Relaxed surfaces of TcF4 (I4/mmm)

Miller indices refer to the conventional cell with roughly a = 4.0 Å, c = 7.9 Å. A slab's termination, or an adsorbate's site, needn't be the most stable one. Unless it was free, the lattice is the bulk crystal's, which may come from another functional.

A (102) slab (64 F and 16 Tc atoms), relaxed in r2SCAN+rVV10 with the first 30 atoms held:
80
Lattice="7.8861 0 0 -0.0046 11.0042 0 0 0 25.4401" pbc="T T F"
Tc 0.002 2.527 11.345
F 1.974 2.527 11.345
Tc 3.945 2.527 11.345
F 5.917 2.527 11.345
F 1.972 8.029 11.345
F 5.915 8.029 11.345
F 1.97 10.753 11.317
F 5.913 10.753 11.317
F 1.973 5.305 11.373
F 5.916 5.305 11.373
F 0.003 1.114 12.72
F 3.946 1.114 12.72
F 0.002 3.838 12.692
F 3.945 3.838 12.692
F 0.001 6.616 12.72
Tc 1.973 6.616 12.72
F 3.944 6.616 12.72
Tc 5.916 6.616 12.72
F 0 9.394 12.748
F 3.943 9.394 12.748
F 1.975 2.479 14.123
F 5.918 2.479 14.123
F 1.974 5.203 14.095
F 5.917 5.203 14.095
F 1.973 7.927 14.067
F 5.916 7.927 14.067
Tc 0 10.705 14.095
F 1.972 10.705 14.095
Tc 3.943 10.705 14.095
F 5.915 10.705 14.095
F 5.883 1.235 6.163
F 4.435 4.679 6.332
F 0.489 5.429 6.455
F 0.137 0.159 7.284
F 7.789 2.91 7.278
Tc 6.716 1.329 7.786
F 2.295 4.124 8.074
Tc 4.311 4.528 8.15
Tc 0.351 4.728 8.13
F 5.221 2.68 8.215
F 6.254 5.061 8.271
F 3.783 6.242 8.486
F 2.038 8.279 8.476
F 5.708 10.782 8.516
F 5.988 8.087 8.652
F 2.183 10.888 8.682
F 0.642 6.268 9.058
F 7.668 1.373 9.694
F 0.002 9.549 9.85
Tc 5.925 9.426 9.949
Tc 2.009 9.508 9.876
F 3.966 1.263 9.973
F 0.062 3.891 9.987
F 3.981 9.313 10.007
F 3.991 4.019 10.099
F 0.052 9.217 15.344
F 0.04 3.921 15.434
F 0.029 0.958 15.475
Tc 1.984 3.807 15.492
F 4.005 9.338 15.451
F 3.947 3.677 15.59
Tc 5.955 3.725 15.564
F 3.704 0.831 15.756
F 4.585 6.973 16.393
F 6.126 2.342 16.756
F 2.048 5.146 16.787
F 1.768 2.45 16.924
F 5.98 4.953 16.963
F 7.724 6.998 16.962
F 2.306 8.182 17.173
Tc 4.286 8.515 17.315
Tc 0.361 8.714 17.297
F 1.271 10.552 17.262
F 6.232 9.119 17.366
Tc 2.771 0.897 17.653
F 4.077 2.067 18.156
F 3.859 10.335 18.191
F 4.423 7.82 18.991
F 0.479 8.551 19.114
F 1.952 1.001 19.282

A (102) slab (64 F and 16 Tc atoms), relaxed in r2SCAN+rVV10 with the first 40 atoms held:
80
Lattice="7.8861 0 0 -0.0046 11.0042 0 0 0 26.7875" pbc="T T F"
F 0.005 1.012 11.29
F 3.948 1.012 11.29
F 0.003 3.79 11.317
Tc 1.975 3.79 11.317
F 3.946 3.79 11.317
Tc 5.918 3.79 11.317
F 0.002 6.568 11.345
F 3.945 6.568 11.345
F 0.001 9.292 11.317
F 3.944 9.292 11.317
F 1.976 2.377 12.692
F 5.919 2.377 12.692
F 1.975 5.102 12.665
F 5.918 5.102 12.665
Tc 0.002 7.88 12.692
F 1.974 7.88 12.692
Tc 3.945 7.88 12.692
F 5.917 7.88 12.692
F 1.973 10.657 12.72
F 5.916 10.657 12.72
F 0.002 9.191 14.04
F 3.945 9.191 14.04
F 0.006 0.965 14.067
Tc 1.977 0.965 14.067
F 3.949 0.965 14.067
Tc 5.92 0.965 14.067
F 0.005 3.743 14.095
F 3.948 3.743 14.095
F 0.003 6.467 14.067
F 3.946 6.467 14.067
F 1.977 2.276 15.415
F 5.92 2.276 15.415
Tc 0.005 5.054 15.442
F 1.976 5.054 15.442
Tc 3.948 5.054 15.442
F 5.919 5.054 15.442
F 1.974 10.556 15.442
F 5.917 10.556 15.442
F 1.975 7.832 15.47
F 5.918 7.832 15.47
F 0.011 5.28 8.158
F 3.954 5.281 8.157
F 0.011 0.854 8.473
F 3.954 0.854 8.474
F 1.987 7.252 8.61
F 5.93 7.253 8.612
Tc 0.016 6.991 8.829
Tc 3.959 6.991 8.829
F 0.015 9.068 8.767
F 3.957 9.068 8.767
F 1.978 10.607 9.903
F 5.921 10.607 9.903
Tc 0.006 10.766 9.936
Tc 3.949 10.766 9.936
F 1.975 2.462 9.986
F 5.918 2.462 9.987
F 1.975 5.166 10.041
F 5.918 5.166 10.041
F 0.006 3.671 16.815
F 3.948 3.671 16.815
F 0.003 6.332 16.807
F 3.946 6.332 16.807
F 0.002 9.141 16.841
F 3.945 9.141 16.841
F 0.007 1.009 16.893
F 3.95 1.009 16.893
Tc 1.974 9.085 16.869
Tc 5.917 9.085 16.869
F 1.973 10.467 18.104
F 5.916 10.468 18.104
F 1.974 7.825 18.166
F 5.917 7.825 18.166
Tc 0.007 2.246 18.28
Tc 3.95 2.247 18.281
F 1.978 2.309 18.258
F 5.921 2.31 18.259
F 0.008 3.693 19.423
F 3.949 3.693 19.423
F 0.008 1.015 19.603
F 3.95 1.016 19.603

A (001) slab (24 F and 6 Tc atoms), relaxed in r2SCAN+rVV10:
30
Lattice="5.5779 0 0 0 5.5747 0 0 0 25.875" pbc="T T F"
F 0 0 7.253
F 2.789 2.787 7.253
Tc 0 0 9.112
F 1.394 1.394 9.073
F 4.183 1.394 9.073
Tc 2.789 2.787 9.112
F 1.394 4.181 9.073
F 4.183 4.181 9.073
F 0 0 11
F 2.789 2.787 11
F 2.789 0 11.055
F 0 2.787 11.055
Tc 2.789 0 12.937
F 1.394 1.394 12.937
F 4.183 1.394 12.937
Tc 0 2.787 12.937
F 1.394 4.181 12.937
F 4.183 4.181 12.937
F 2.789 0 14.82
F 0 2.787 14.82
F 0 0 14.875
F 2.789 2.787 14.875
Tc 0 0 16.763
F 1.394 1.394 16.802
F 4.183 1.394 16.802
Tc 2.789 2.787 16.763
F 1.394 4.181 16.802
F 4.183 4.181 16.802
F 0 0 18.622
F 2.789 2.787 18.622
